Relaxed structures: Pbam PbZrO3(001) on Ima2 Sr2In2O5(100)

1 cell of PbZrO3(001) on 2 of Sr2In2O5(100), with [100] along [001]; the film is strained by +2.6% and −1.0% in the plane and −0.6% along its normal. The learned potential PET-MAD placed the film on the substrate, for up to three pairs of terminations. DFT then relaxed up to 6 Å on each side of the interface, with the rest of the substrate held and the rest of the film rigid, and the same atoms of each slab alone.

The interface (24 In, 132 O, 24 Pb, 24 Sr and 24 Zr atoms), relaxed in r2SCAN+rVV10:
228
Lattice="5.8194 0 0 0 12.1175 0 0 0 64" pbc="T T F"
O 2.901 3.75 7.739
O 2.901 9.808 7.739
In 2.843 5.621 8.074
In 2.843 11.68 8.074
O 2.644 0.558 9.758
O 2.644 6.617 9.758
O 5.486 2.569 9.95
O 5.486 8.628 9.95
Sr 3.045 2.961 10.133
Sr 3.045 9.02 10.133
Sr 0.003 0.275 10.43
Sr 0.003 6.334 10.43
O 1.442 4.578 11.76
O 4.338 4.659 11.772
O 1.442 10.637 11.76
O 4.338 10.718 11.772
In 5.775 3.071 11.961
In 5.775 9.13 11.961
In 2.863 0.038 12.105
In 2.863 6.096 12.105
O 1.397 1.531 12.309
O 1.397 7.59 12.309
O 4.327 1.492 12.39
O 4.327 7.551 12.39
Sr 2.935 3.174 13.726
Sr 0.026 5.915 13.726
Sr 2.935 9.232 13.726
Sr 0.026 11.973 13.726
O 5.522 3.508 14.22
O 2.612 5.58 14.22
O 5.522 9.567 14.22
O 2.612 11.639 14.22
In 3.099 0.377 15.991
O 5.189 0.711 15.991
O 2.279 2.318 15.991
In 0.189 2.652 15.991
In 3.099 6.436 15.991
O 5.189 6.77 15.991
O 2.279 8.377 15.991
In 0.189 8.711 15.991
O 5.522 3.508 17.763
O 2.612 5.58 17.763
O 5.522 9.567 17.763
O 2.612 11.639 17.763
Sr 2.935 3.174 18.257
Sr 0.026 5.915 18.257
Sr 2.935 9.232 18.257
Sr 0.026 11.973 18.257
O 4.338 1.479 19.687
O 1.429 1.55 19.687
O 4.338 7.538 19.687
O 1.429 7.609 19.687
In 2.86 0 19.954
In 5.77 3.029 19.954
In 2.86 6.059 19.954
In 5.77 9.088 19.954
O 1.429 4.509 20.222
O 4.338 4.579 20.222
O 1.429 10.568 20.222
O 4.338 10.638 20.222
Sr 0.026 0.144 21.652
Sr 2.935 2.885 21.652
Sr 0.026 6.203 21.652
Sr 2.935 8.944 21.652
O 2.612 0.479 22.146
O 5.522 2.551 22.146
O 2.612 6.537 22.146
O 5.522 8.61 22.146
In 0.189 3.407 23.918
O 2.279 3.741 23.918
O 5.189 5.347 23.918
In 3.099 5.682 23.918
In 0.189 9.465 23.918
O 2.279 9.8 23.918
O 5.189 11.406 23.918
In 3.099 11.74 23.918
O 2.612 0.479 25.689
O 5.522 2.551 25.689
O 2.612 6.537 25.689
O 5.522 8.61 25.689
Sr 0.017 0.155 26.166
Sr 2.946 2.877 26.194
Sr 0.02 6.212 26.165
Sr 2.942 8.937 26.195
O 4.322 4.553 27.598
O 4.32 10.61 27.599
O 1.409 4.512 27.674
O 1.407 10.576 27.686
In 2.858 6.03 27.822
In 2.854 12.091 27.825
In 5.776 2.977 27.976
In 5.777 9.034 27.974
O 4.345 1.405 28.098
O 4.35 7.457 28.118
O 1.452 7.555 28.148
O 1.442 1.488 28.174
Sr 5.809 5.761 29.484
Sr 5.769 11.818 29.485
Sr 3.005 3.107 29.635
Sr 3.008 9.165 29.634
O 5.472 3.446 30.032
O 5.49 9.496 30.033
O 2.669 5.596 30.188
O 2.8 11.662 30.184
In 2.811 0.259 32.018
In 2.775 6.314 32.018
O 2.761 2.331 32.063
O 2.787 8.387 32.063
O 4.13 5.269 33.334
O 1.439 11.331 33.331
O 1.417 5.234 33.356
O 4.152 11.291 33.356
Zr 2.704 3.41 33.697
Zr 2.854 9.468 33.696
Zr 5.717 0.419 33.98
Zr 5.672 6.478 33.98
O 1.261 2.017 34.323
O 4.271 1.979 34.287
O 1.29 8.042 34.291
O 4.3 8.074 34.319
Pb 2.84 0.607 35.835
O 2.906 3.814 35.805
O 5.7 6.003 35.848
Pb 2.729 6.668 35.834
O 2.658 9.874 35.803
O 5.682 12.061 35.847
Pb 5.505 3.279 35.862
Pb 0.053 9.338 35.864
O 4.261 1.899 37.467
O 1.302 7.958 37.467
O 1.363 1.875 37.621
O 4.2 7.934 37.62
Zr 2.739 3.465 37.824
Zr 2.824 9.525 37.822
Zr 5.735 0.391 37.906
Zr 5.65 6.45 37.907
O 4.371 4.845 38.195
O 1.46 5.044 38.172
O 1.191 10.902 38.192
O 4.103 11.103 38.17
Pb 3.028 0.322 39.906
O 5.405 0.757 39.906
O 3.069 3.07 39.906
Pb 5.449 3.512 39.907
Pb 2.539 6.38 39.904
O 0.16 6.821 39.905
O 2.495 9.134 39.905
Pb 0.115 9.57 39.905
O 4.407 4.821 41.669
O 1.496 5.069 41.667
O 1.156 10.879 41.671
O 4.064 11.131 41.673
Zr 5.758 0.407 41.944
Zr 2.717 3.427 41.944
Zr 5.627 6.465 41.945
Zr 2.847 9.485 41.944
O 1.329 1.916 42.135
O 4.232 7.97 42.132
O 4.239 1.917 42.339
O 1.324 7.977 42.339
O 5.537 0.028 43.979
Pb 3.064 0.457 43.978
Pb 5.411 3.369 43.979
O 2.939 3.808 43.979
O 0.026 6.083 43.979
Pb 2.501 6.523 43.981
Pb 0.156 9.436 43.978
O 2.626 9.864 43.979
O 4.236 1.915 45.618
O 1.324 7.977 45.62
O 1.327 1.918 45.825
O 4.23 7.969 45.823
Zr 5.758 0.406 46.014
Zr 2.718 3.427 46.014
Zr 5.626 6.465 46.013
Zr 2.847 9.486 46.014
O 4.406 4.822 46.29
O 1.497 5.07 46.29
O 1.16 10.883 46.287
O 4.068 11.127 46.287
Pb 3.028 0.322 48.053
O 5.405 0.757 48.053
O 3.069 3.07 48.053
Pb 5.449 3.512 48.054
Pb 2.539 6.38 48.051
O 0.16 6.821 48.052
O 2.495 9.134 48.052
Pb 0.115 9.57 48.052
O 4.407 4.821 49.816
O 1.496 5.069 49.814
O 1.156 10.879 49.818
O 4.064 11.131 49.82
Zr 5.758 0.407 50.091
Zr 2.717 3.427 50.092
Zr 5.627 6.465 50.092
Zr 2.847 9.485 50.091
O 1.329 1.916 50.282
O 4.232 7.97 50.279
O 4.239 1.917 50.486
O 1.324 7.977 50.486
O 5.552 0.028 52.13
Pb 3.078 0.476 52.114
Pb 5.39 3.365 52.127
O 2.93 3.806 52.13
O 0.015 6.08 52.13
Pb 2.48 6.536 52.126
Pb 0.17 9.43 52.116
O 2.637 9.859 52.131
O 4.228 1.907 53.651
O 1.311 7.981 53.651
O 1.325 1.92 54.137
O 4.217 7.955 54.139
Zr 5.729 0.372 54.185
Zr 2.742 3.463 54.186
Zr 5.649 6.429 54.185
Zr 2.817 9.521 54.186
O 4.553 4.691 54.454
O 1.642 5.195 54.454
O 1.027 10.769 54.457
O 3.939 11.235 54.462
O 5.273 0.945 56.131
O 3.195 2.9 56.133
O 0.286 6.993 56.132
O 2.362 8.95 56.132
Pb 3.072 0.587 56.207
Pb 5.396 3.252 56.225
Pb 2.489 6.64 56.216
Pb 0.162 9.305 56.211

The strained slab of Pbam PbZrO3(001) alone (72 O, 24 Pb and 24 Zr atoms), relaxed in r2SCAN+rVV10:
120
Lattice="5.8194 0 0 0 12.1175 0 0 0 35.84" pbc="T T F"
O 4.269 4.839 6.594
O 1.359 4.988 6.595
O 1.303 10.901 6.592
O 4.215 11.043 6.591
Zr 5.763 0.235 6.931
Zr 2.716 3.535 6.931
Zr 5.626 6.294 6.932
Zr 2.853 9.596 6.931
O 1.329 1.886 7.034
O 4.238 7.942 7.036
O 4.24 1.884 7.178
O 1.327 7.945 7.177
Pb 2.927 0.6 8.718
Pb 5.55 3.175 8.712
Pb 2.643 6.658 8.712
Pb 0.019 9.234 8.715
O 5.681 0.012 8.854
O 2.801 3.755 8.854
O 5.707 6.071 8.855
O 2.769 9.817 8.853
O 4.24 1.885 10.443
O 1.329 7.945 10.442
O 1.332 1.884 10.679
O 4.239 7.944 10.679
Zr 5.742 0.363 10.914
Zr 2.738 3.409 10.916
Zr 5.647 6.423 10.915
Zr 2.831 9.468 10.914
O 4.374 4.819 11.219
O 1.464 5.011 11.217
O 1.194 10.876 11.215
O 4.104 11.071 11.214
Pb 3.03 0.291 12.931
O 5.407 0.727 12.932
O 3.072 3.04 12.932
Pb 5.451 3.482 12.933
Pb 2.541 6.35 12.93
O 0.162 6.791 12.931
O 2.498 9.104 12.931
Pb 0.118 9.54 12.931
O 4.41 4.791 14.695
O 1.499 5.039 14.693
O 1.159 10.848 14.697
O 4.067 11.101 14.699
Zr 5.76 0.377 14.97
Zr 2.72 3.397 14.97
Zr 5.63 6.435 14.971
Zr 2.849 9.454 14.97
O 1.332 1.886 15.161
O 4.234 7.94 15.158
O 4.242 1.887 15.365
O 1.327 7.947 15.365
Pb 3.067 0.427 17.004
Pb 5.413 3.339 17.005
O 2.942 3.778 17.005
O 0.029 6.053 17.005
Pb 2.504 6.493 17.007
Pb 0.158 9.406 17.004
O 2.628 9.834 17.005
O 5.54 12.115 17.005
O 4.239 1.885 18.644
O 1.327 7.947 18.646
O 4.233 7.939 18.849
O 1.329 1.888 18.852
Zr 5.76 0.376 19.039
Zr 2.72 3.397 19.04
Zr 5.629 6.435 19.039
Zr 2.85 9.456 19.04
O 4.409 4.792 19.316
O 1.5 5.04 19.316
O 1.162 10.852 19.312
O 4.071 11.097 19.313
Pb 3.03 0.291 21.079
O 5.407 0.727 21.079
O 3.072 3.04 21.079
Pb 5.451 3.482 21.08
Pb 2.541 6.35 21.077
O 0.162 6.791 21.078
O 2.498 9.104 21.078
Pb 0.118 9.54 21.078
O 4.41 4.791 22.842
O 1.499 5.039 22.84
O 1.159 10.848 22.844
O 4.067 11.101 22.846
Zr 5.76 0.377 23.117
Zr 2.72 3.397 23.118
Zr 5.63 6.435 23.118
Zr 2.849 9.454 23.117
O 1.332 1.886 23.308
O 4.234 7.94 23.305
O 4.242 1.887 23.512
O 1.327 7.947 23.512
Pb 3.08 0.446 25.14
Pb 0.173 9.4 25.142
Pb 5.393 3.335 25.152
O 2.933 3.776 25.156
O 0.018 6.05 25.156
Pb 2.483 6.506 25.152
O 2.64 9.829 25.157
O 5.555 12.116 25.156
O 4.231 1.877 26.676
O 1.314 7.95 26.677
Zr 5.732 0.342 27.211
O 1.327 1.89 27.163
Zr 2.745 3.433 27.212
Zr 5.651 6.399 27.21
O 4.22 7.925 27.165
Zr 2.82 9.491 27.212
O 4.556 4.661 27.48
O 1.645 5.165 27.48
O 1.03 10.739 27.483
O 3.942 11.204 27.488
Pb 3.074 0.556 29.233
O 5.276 0.914 29.157
O 3.197 2.87 29.16
Pb 2.492 6.61 29.242
O 0.289 6.963 29.158
O 2.364 8.92 29.158
Pb 0.165 9.275 29.237
Pb 5.398 3.222 29.251

The interface (24 In, 132 O, 24 Pb, 24 Sr and 24 Zr atoms), relaxed in r2SCAN+rVV10:
228
Lattice="5.8194 0 0 0 12.1175 0 0 0 64" pbc="T T F"
O 2.901 3.75 7.771
O 2.901 9.808 7.771
In 2.843 5.621 8.105
In 2.843 11.68 8.105
O 2.644 0.558 9.789
O 2.644 6.617 9.789
O 5.486 2.569 9.981
O 5.486 8.628 9.981
Sr 3.045 2.961 10.164
Sr 3.045 9.02 10.164
Sr 0.003 0.275 10.461
Sr 0.003 6.334 10.461
O 1.442 4.578 11.791
O 4.338 4.659 11.803
O 1.442 10.637 11.791
O 4.338 10.718 11.803
In 5.775 3.071 11.992
In 5.775 9.13 11.992
In 2.863 0.038 12.136
In 2.863 6.096 12.136
O 1.397 1.531 12.341
O 1.397 7.59 12.341
O 4.327 1.492 12.422
O 4.327 7.551 12.422
Sr 2.935 3.174 13.757
Sr 0.026 5.915 13.757
Sr 2.935 9.232 13.757
Sr 0.026 11.973 13.757
O 5.522 3.508 14.251
O 2.612 5.58 14.251
O 5.522 9.567 14.251
O 2.612 11.639 14.251
In 3.099 0.377 16.023
O 5.189 0.711 16.023
O 2.279 2.318 16.023
In 0.189 2.652 16.023
In 3.099 6.436 16.023
O 5.189 6.77 16.023
O 2.279 8.377 16.023
In 0.189 8.711 16.023
O 5.522 3.508 17.794
O 2.612 5.58 17.794
O 5.522 9.567 17.794
O 2.612 11.639 17.794
Sr 2.935 3.174 18.288
Sr 0.026 5.915 18.288
Sr 2.935 9.232 18.288
Sr 0.026 11.973 18.288
O 4.338 1.479 19.719
O 1.429 1.55 19.719
O 4.338 7.538 19.719
O 1.429 7.609 19.719
In 2.86 0 19.986
In 5.77 3.029 19.986
In 2.86 6.059 19.986
In 5.77 9.088 19.986
O 1.429 4.509 20.253
O 4.338 4.579 20.253
O 1.429 10.568 20.253
O 4.338 10.638 20.253
Sr 0.026 0.144 21.684
Sr 2.935 2.885 21.684
Sr 0.026 6.203 21.684
Sr 2.935 8.944 21.684
O 2.612 0.479 22.178
O 5.522 2.551 22.178
O 2.612 6.537 22.178
O 5.522 8.61 22.178
In 0.189 3.407 23.949
O 2.279 3.741 23.949
O 5.189 5.347 23.949
In 3.099 5.682 23.949
In 0.189 9.465 23.949
O 2.279 9.8 23.949
O 5.189 11.406 23.949
In 3.099 11.74 23.949
O 2.612 0.479 25.72
O 5.522 2.551 25.72
O 2.612 6.537 25.72
O 5.522 8.61 25.72
Sr 0.015 0.155 26.199
Sr 2.947 2.878 26.224
Sr 0.019 6.212 26.196
Sr 2.94 8.937 26.227
O 4.326 4.561 27.624
O 4.322 10.616 27.627
O 1.414 4.503 27.706
O 1.41 10.569 27.722
In 2.856 6.029 27.852
In 2.848 12.091 27.857
In 5.772 2.977 28.008
In 5.774 9.034 28.005
O 4.331 1.414 28.122
O 1.427 1.477 28.215
O 1.442 7.547 28.176
O 4.34 7.462 28.152
Sr 5.807 5.763 29.514
Sr 5.747 11.818 29.517
Sr 2.998 3.105 29.666
Sr 3.003 9.165 29.665
O 5.463 3.448 30.062
O 5.489 9.494 30.063
O 2.65 5.593 30.22
O 2.841 11.664 30.216
In 2.766 6.31 32.05
In 2.793 0.254 32.053
O 2.75 2.328 32.091
O 2.764 8.384 32.09
O 1.405 11.341 33.339
O 1.412 5.226 33.411
O 4.127 5.278 33.351
O 4.122 11.279 33.417
Zr 2.724 3.397 33.73
Zr 2.798 9.454 33.729
Zr 5.672 0.417 34.011
Zr 5.682 6.478 34.011
O 4.315 2.013 34.283
O 1.208 8.077 34.287
O 1.302 1.985 34.374
O 4.221 8.04 34.369
O 2.964 3.813 35.841
O 2.561 9.871 35.84
Pb 2.638 0.575 35.871
Pb 5.478 3.285 35.897
O 5.525 6.01 35.881
Pb 2.896 6.629 35.868
Pb 0.044 9.345 35.899
O 0.004 12.065 35.881
O 1.429 1.801 37.605
O 4.331 1.975 37.595
O 4.095 7.858 37.607
O 1.192 8.037 37.6
Zr 5.612 0.378 37.947
Zr 2.691 3.456 37.865
Zr 5.735 6.436 37.946
Zr 2.834 9.515 37.863
O 1.311 4.947 38.167
O 4.214 11.007 38.166
O 4.215 4.942 38.299
O 1.311 10.999 38.299
Pb 2.482 0.334 39.938
O 0.011 0.774 39.939
O 2.917 3.048 39.939
Pb 5.392 3.488 39.941
Pb 3.047 6.401 39.938
O 5.517 6.829 39.939
O 2.609 9.11 39.938
Pb 0.136 9.54 39.938
O 4.215 4.943 41.58
O 1.308 10.997 41.578
O 1.302 4.934 41.782
O 4.218 11.001 41.785
Zr 5.609 0.392 41.973
Zr 2.697 3.43 41.973
Zr 5.738 6.451 41.974
Zr 2.829 9.489 41.973
O 1.478 1.787 42.25
O 4.388 2.035 42.25
O 4.051 7.848 42.246
O 1.14 8.092 42.247
O 0.14 0.035 44.013
Pb 2.52 0.477 44.013
Pb 5.43 3.345 44.011
O 3.051 3.787 44.012
O 5.386 6.099 44.012
Pb 3.006 6.536 44.011
Pb 0.099 9.404 44.012
O 2.476 9.84 44.013
O 1.479 1.786 45.776
O 4.388 2.035 45.773
O 4.047 7.844 45.778
O 1.136 8.096 45.78
Zr 5.608 0.393 46.051
Zr 2.699 3.43 46.051
Zr 5.738 6.45 46.051
Zr 2.829 9.49 46.05
O 1.303 4.936 46.238
O 4.22 10.999 46.241
O 4.215 4.942 46.446
O 1.311 10.999 46.446
Pb 2.482 0.334 48.086
O 0.011 0.774 48.086
O 2.917 3.048 48.086
Pb 5.392 3.488 48.087
Pb 3.047 6.401 48.085
O 5.517 6.829 48.086
O 2.609 9.11 48.086
Pb 0.136 9.54 48.085
O 4.215 4.943 49.727
O 1.308 10.997 49.725
O 1.302 4.934 49.929
O 4.218 11.001 49.932
Zr 5.609 0.392 50.12
Zr 2.697 3.43 50.12
Zr 5.738 6.451 50.121
Zr 2.829 9.489 50.12
O 1.478 1.787 50.397
O 4.388 2.035 50.397
O 4.051 7.848 50.393
O 1.14 8.092 50.394
Pb 2.511 0.48 52.148
Pb 5.419 3.345 52.148
O 0.164 0.095 52.166
O 3.071 3.723 52.166
O 5.364 6.153 52.165
Pb 3.012 6.546 52.151
Pb 0.106 9.4 52.152
O 2.457 9.783 52.165
O 1.688 1.66 54.023
O 4.596 2.156 54.019
O 3.849 7.731 54.015
O 0.941 8.203 54.011
Zr 5.638 0.324 54.239
Zr 2.729 3.497 54.238
Zr 5.705 6.382 54.238
Zr 2.795 9.557 54.238
O 1.299 4.93 54.383
O 4.208 11.008 54.386
O 4.21 4.944 54.559
O 1.297 10.987 54.559
Pb 2.363 0.673 56.186
O 0.098 0.924 56.195
O 3.005 2.898 56.196
Pb 5.271 3.148 56.185
Pb 3.168 6.731 56.188
O 5.431 6.986 56.194
O 2.516 8.954 56.194
Pb 0.257 9.209 56.193

The strained slab of Pbam PbZrO3(001) alone (72 O, 24 Pb and 24 Zr atoms), relaxed in r2SCAN+rVV10:
120
Lattice="5.8194 0 0 0 12.1175 0 0 0 35.84" pbc="T T F"
O 4.214 4.902 6.588
O 1.302 10.96 6.588
O 1.304 4.906 6.708
O 4.214 10.963 6.708
Zr 5.678 0.222 7
Zr 2.765 3.529 7
Zr 5.658 6.28 6.998
Zr 2.752 9.588 6.997
O 1.363 1.858 7.188
O 4.273 1.89 7.192
O 1.243 7.95 7.189
O 4.153 7.917 7.186
Pb 2.673 0.602 8.785
Pb 5.576 3.152 8.786
Pb 2.845 6.659 8.783
Pb 5.76 9.212 8.781
O 2.904 3.758 8.918
O 5.521 6.053 8.918
O 2.612 9.812 8.917
O 5.813 12.108 8.918
O 1.409 1.802 10.624
O 4.318 1.947 10.623
O 4.104 7.859 10.629
O 1.195 8.008 10.627
Zr 5.607 0.345 10.976
Zr 2.695 3.408 10.977
Zr 5.728 6.404 10.975
Zr 2.821 9.466 10.975
O 1.3 4.903 11.226
O 4.215 10.963 11.227
O 4.21 4.906 11.354
O 1.305 10.964 11.354
Pb 2.477 0.299 12.994
O 0.005 0.738 12.995
O 2.912 3.012 12.995
Pb 5.387 3.452 12.996
Pb 3.041 6.365 12.994
O 5.511 6.793 12.995
O 2.603 9.075 12.994
Pb 0.13 9.504 12.993
O 4.21 4.907 14.635
O 1.302 10.961 14.634
O 1.296 4.898 14.838
O 4.212 10.965 14.841
Zr 5.603 0.356 15.029
Zr 2.692 3.394 15.028
Zr 5.733 6.415 15.029
Zr 2.824 9.453 15.029
O 1.472 1.751 15.305
O 4.383 2 15.306
O 4.045 7.812 15.302
O 1.135 8.057 15.303
O 0.135 -0.001 17.068
Pb 2.515 0.442 17.069
Pb 5.424 3.31 17.067
O 3.045 3.751 17.068
O 5.38 6.063 17.067
Pb 3.001 6.5 17.067
Pb 0.094 9.368 17.068
O 2.471 9.804 17.069
O 1.474 1.75 18.832
O 4.382 1.999 18.829
O 4.042 7.808 18.834
O 1.131 8.06 18.835
Zr 5.603 0.357 19.107
Zr 2.694 3.394 19.107
Zr 5.732 6.414 19.107
Zr 2.824 9.454 19.106
O 1.298 4.9 19.294
O 4.214 10.963 19.297
O 4.21 4.906 19.502
O 1.305 10.964 19.502
Pb 2.477 0.299 21.141
O 0.005 0.738 21.142
O 2.912 3.012 21.142
Pb 5.387 3.452 21.143
Pb 3.041 6.365 21.141
O 5.511 6.793 21.142
O 2.603 9.075 21.141
Pb 0.13 9.504 21.141
O 4.21 4.907 22.782
O 1.302 10.961 22.781
O 1.296 4.898 22.985
O 4.212 10.965 22.988
Zr 5.603 0.356 23.176
Zr 2.692 3.394 23.176
Zr 5.733 6.415 23.177
Zr 2.824 9.453 23.176
O 4.045 7.812 23.449
O 1.135 8.057 23.45
O 1.472 1.751 23.452
O 4.383 2 23.453
O 0.158 0.059 25.222
Pb 2.506 0.444 25.204
Pb 5.414 3.31 25.203
O 3.065 3.687 25.222
O 5.359 6.117 25.221
Pb 3.007 6.51 25.207
Pb 0.101 9.365 25.208
O 2.452 9.748 25.221
O 1.683 1.624 27.078
O 4.591 2.12 27.075
O 3.843 7.695 27.071
O 0.936 8.167 27.067
Zr 5.633 0.288 27.295
Zr 2.724 3.462 27.294
Zr 5.7 6.346 27.294
Zr 2.789 9.521 27.294
O 1.293 4.894 27.439
O 4.202 10.973 27.441
O 4.205 4.908 27.615
O 1.292 10.951 27.614
Pb 2.357 0.638 29.242
Pb 5.266 3.112 29.241
Pb 3.163 6.695 29.243
Pb 0.252 9.174 29.248
O 0.092 0.888 29.25
O 2.999 2.862 29.251
O 5.426 6.95 29.25
O 2.511 8.918 29.25

The interface (24 In, 132 O, 24 Pb, 24 Sr and 24 Zr atoms), relaxed in r2SCAN+rVV10:
228
Lattice="5.8194 0 0 0 12.1175 0 0 0 61.44" pbc="T T F"
O 2.901 3.75 6.551
O 2.901 9.808 6.551
In 2.843 5.621 6.886
In 2.843 11.68 6.886
O 2.644 0.558 8.569
O 2.644 6.617 8.569
O 5.486 2.569 8.761
O 5.486 8.628 8.761
Sr 3.045 2.961 8.945
Sr 3.045 9.02 8.945
Sr 0.003 0.275 9.241
Sr 0.003 6.334 9.241
O 1.442 4.578 10.572
O 4.338 4.659 10.584
O 1.442 10.637 10.572
O 4.338 10.718 10.584
In 5.775 3.071 10.773
In 5.775 9.13 10.773
In 2.863 0.038 10.916
In 2.863 6.096 10.916
O 1.397 1.531 11.121
O 1.397 7.59 11.121
O 4.327 1.492 11.202
O 4.327 7.551 11.202
Sr 2.935 3.174 12.537
Sr 0.026 5.915 12.537
Sr 2.935 9.232 12.537
Sr 0.026 11.973 12.537
O 5.522 3.508 13.031
O 2.612 5.58 13.031
O 5.522 9.567 13.031
O 2.612 11.639 13.031
In 3.099 0.377 14.803
O 5.189 0.711 14.803
O 2.279 2.318 14.803
In 0.189 2.652 14.803
In 3.099 6.436 14.803
O 5.189 6.77 14.803
O 2.279 8.377 14.803
In 0.189 8.711 14.803
O 5.522 3.508 16.574
O 2.612 5.58 16.574
O 5.522 9.567 16.574
O 2.612 11.639 16.574
Sr 2.935 3.174 17.068
Sr 0.026 5.915 17.068
Sr 2.935 9.232 17.068
Sr 0.026 11.973 17.068
O 4.338 1.479 18.499
O 1.429 1.55 18.499
O 4.338 7.538 18.499
O 1.429 7.609 18.499
In 2.86 0 18.766
In 5.77 3.029 18.766
In 2.86 6.059 18.766
In 5.77 9.088 18.766
O 1.429 4.509 19.033
O 4.338 4.579 19.033
O 1.429 10.568 19.033
O 4.338 10.638 19.033
Sr 0.026 0.144 20.464
Sr 2.935 2.885 20.464
Sr 0.026 6.203 20.464
Sr 2.935 8.944 20.464
O 2.612 0.479 20.958
O 5.522 2.551 20.958
O 2.612 6.537 20.958
O 5.522 8.61 20.958
In 0.189 3.407 22.729
O 2.279 3.741 22.729
O 5.189 5.347 22.729
In 3.099 5.682 22.729
In 0.189 9.465 22.729
O 2.279 9.8 22.729
O 5.189 11.406 22.729
In 3.099 11.74 22.729
O 2.612 0.479 24.501
O 5.522 2.551 24.501
O 2.612 6.537 24.501
O 5.522 8.61 24.501
Sr 0.098 0.126 24.982
Sr 2.92 2.865 24.99
Sr 2.934 8.958 24.991
Sr 5.814 6.222 25.102
O 4.374 10.764 26.254
O 4.316 4.567 26.356
O 1.507 4.376 26.45
O 1.498 10.559 26.488
In 5.726 3.05 26.573
In 2.839 6.018 26.602
In 2.881 0.031 26.741
In 5.736 9.164 26.659
O 1.319 1.483 26.934
O 1.387 7.531 26.918
O 4.243 7.557 26.888
O 4.257 1.651 27.154
Sr 2.873 9.188 28.369
Sr 2.608 3.033 28.541
Sr 5.692 11.901 28.526
O 5.48 9.414 28.739
Sr 5.784 6.94 28.882
O 3.168 11.584 28.95
O 1.265 4.848 29.491
O 4.134 5.197 29.712
O 1.162 1.427 30.087
O 2.076 7.827 30.271
Pb 5.598 3.852 30.703
In 2.564 0.071 30.797
In 2.577 5.87 30.866
Pb 3.185 9.214 31.784
O 3.805 0.976 32.169
O 1.235 11.097 32.155
O 1.101 4.973 32.254
O 3.747 7.025 32.315
Pb 0.343 1.253 32.425
Pb 0.28 7.376 32.603
O 2.14 8.839 33.809
O 5.067 9.057 33.867
O 4.958 3.089 34.061
Zr 3.601 1.432 34.212
O 2.006 2.708 34.169
Zr 0.701 10.492 34.17
Zr 0.805 4.341 34.252
Zr 3.504 7.309 34.424
O 5.263 0.001 34.471
O 5.292 6.155 34.504
O 2.237 5.848 34.745
O 2.28 11.985 34.698
Pb 0.884 1.244 36.233
O 0.925 10.13 36.229
O 3.704 1.752 36.296
O 0.564 4.072 36.305
Pb 3.947 4.212 36.287
O 3.837 7.889 36.322
Pb 3.408 10.612 36.299
Pb 0.523 7.322 36.415
O 5.133 5.923 37.931
O 2.22 11.986 37.932
O 2.223 5.927 38.138
O 5.127 11.977 38.135
Zr 3.744 1.377 38.327
Zr 0.835 4.415 38.326
Zr 3.614 7.435 38.326
Zr 0.703 10.473 38.326
O 2.056 2.773 38.599
O 4.965 3.018 38.6
O 5.302 8.83 38.602
O 2.394 9.079 38.603
O 3.391 1.025 40.364
Pb 1.012 1.461 40.364
Pb 3.924 4.33 40.365
O 0.482 4.766 40.366
O 3.965 7.078 40.365
Pb 0.526 7.52 40.366
Pb 3.435 10.389 40.364
O 1.056 10.83 40.365
O 2.053 2.769 42.131
O 4.961 3.022 42.133
O 5.304 8.829 42.129
O 2.393 9.078 42.126
Zr 3.743 1.375 42.404
Zr 0.835 4.415 42.403
Zr 3.614 7.436 42.404
Zr 0.705 10.473 42.404
O 2.225 5.925 42.594
O 5.128 11.979 42.591
O 5.136 5.925 42.799
O 2.22 11.985 42.799
Pb 1.052 1.327 44.438
O 3.523 1.755 44.439
O 0.614 4.036 44.438
Pb 3.961 4.466 44.438
Pb 0.488 7.378 44.438
O 3.836 7.817 44.439
O 0.923 10.091 44.439
Pb 3.398 10.531 44.44
O 5.133 5.923 46.078
O 2.22 11.986 46.08
O 2.223 5.927 46.285
O 5.127 11.977 46.282
Zr 3.744 1.377 46.474
Zr 0.835 4.415 46.473
Zr 3.614 7.435 46.473
Zr 0.703 10.473 46.473
O 2.056 2.773 46.746
O 4.965 3.018 46.747
O 5.302 8.83 46.749
O 2.394 9.079 46.75
O 3.391 1.025 48.512
Pb 1.012 1.461 48.511
Pb 3.924 4.33 48.512
O 0.482 4.766 48.513
O 3.965 7.078 48.513
Pb 0.526 7.52 48.513
Pb 3.435 10.389 48.511
O 1.056 10.83 48.512
O 2.053 2.769 50.278
O 4.961 3.022 50.28
O 5.304 8.829 50.276
O 2.393 9.078 50.273
Zr 3.728 1.388 50.544
Zr 0.821 4.408 50.544
Zr 3.627 7.449 50.542
Zr 0.717 10.468 50.543
O 2.229 5.922 50.721
O 5.13 11.983 50.719
O 5.137 5.924 51.016
O 2.22 11.986 51.018
O 3.679 1.703 52.608
O 0.771 4.081 52.606
O 3.682 7.757 52.608
O 0.766 10.141 52.605
Pb 0.957 1.179 52.747
Pb 3.862 4.626 52.739
Pb 0.577 7.239 52.756
Pb 3.495 10.683 52.756
O 5.135 5.921 54.263
O 2.22 11.983 54.265
Zr 3.779 1.517 54.536
Zr 0.867 4.278 54.533
O 2.222 5.925 54.506
Zr 3.576 7.57 54.536
Zr 0.667 10.338 54.532
O 5.125 11.975 54.501
O 5.161 8.861 54.847
O 2.249 9.043 54.848
O 2.2 2.807 54.852
O 5.113 2.977 54.857
